Relaxed point defects in Sr8ON4 (F-43m)

Each is one defect in a periodic cell, named by the atoms that it adds and removes. Nearby atoms may have rearranged, and its site needn't be the most stable one. Unless it was free, the lattice is the bulk crystal's, which may come from another functional.

N in place of one O atom (N17O3Sr32, charge -2, atomic moments summing to 0.2 μB), relaxed in r2SCAN+rVV10:
52
Lattice="0 10.8991 0 -10.8991 0 0 0 0 10.8991" pbc="T T T"
Sr -4.211 1.198 1.192
Sr -1.215 4.256 1.166
Sr -9.701 6.695 1.191
Sr -6.632 9.68 1.165
N -6.757 1.392 1.368
N -9.508 4.152 1.381
N -1.36 6.763 1.409
Sr -1.511 9.387 1.352
N -4.127 9.541 1.409
Sr -6.852 4.048 1.47
Sr -4.014 6.895 1.484
Sr -9.319 1.59 1.57
Sr -6.876 1.482 4.001
Sr -9.438 4.036 4.018
Sr -1.454 6.935 4.025
Sr -3.974 9.45 4.049
N -9.506 1.402 4.148
N -6.79 4.124 4.134
N -4.13 6.756 4.102
Sr -4.241 4.229 4.243
Sr -6.656 6.664 4.243
N -1.362 9.534 4.172
Sr -1.2 1.155 4.253
Sr -9.742 9.693 4.257
O -5.49 0.063 5.435
O -10.876 5.444 5.466
Sr -4.255 6.659 6.65
Sr -9.707 1.189 6.692
Sr -6.649 4.239 6.665
N -1.344 1.406 6.767
N -4.14 4.087 6.775
N -6.808 6.748 6.779
N -9.482 9.55 6.768
Sr -3.989 1.455 6.896
Sr -1.469 4.026 6.941
Sr -9.424 6.918 6.9
Sr -6.846 9.435 6.931
Sr -1.233 9.675 6.932
Sr -1.5 1.349 9.39
Sr -3.95 4.019 9.437
Sr -6.877 6.95 9.442
Sr -9.552 9.394 9.386
N -4.127 1.398 9.533
N -9.491 6.761 9.531
N -6.752 9.557 9.546
N -1.337 4.144 9.551
N -1.297 9.596 9.602
Sr -6.643 1.163 9.695
Sr -9.736 4.246 9.694
Sr -1.211 6.925 9.686
Sr -3.972 9.676 9.661
O -5.448 5.449 10.882
